Relaxed structures from a DFT study of a free-standing (0001) film of 8 cation layers cut from layered hexagonal (P63/mmc) ZnO; indexed on a 3.4 × 3.4 × 4.4 Å cell, bare

They can include metastable forms, forms that only their symmetry keeps from distorting, and reference structures, such as a clean host or a free molecule. Many lattices were held, and may come from another functional. Learned potentials proposed many of the starting structures, and made any amorphous part.

A film (8 O and 8 Zn atoms), relaxed in r2SCAN+rVV10:
16
Lattice="3.4178 0 0 1.7089 2.9599 0 0 0 29.6" pbc="T T F"
O 3.41 1.975 6.999
Zn 1.701 0.988 7.054
O 1.701 0.986 9.243
Zn 3.41 1.972 9.228
Zn 1.701 0.982 11.464
O 3.41 1.969 11.461
O 1.7 0.98 13.688
Zn 3.408 1.966 13.687
Zn 1.7 0.977 15.914
O 3.409 1.964 15.912
O 1.699 0.976 18.139
Zn 3.407 1.962 18.136
Zn 1.7 0.975 20.372
O 3.409 1.962 20.357
Zn 3.408 1.963 22.546
O 1.7 0.976 22.601
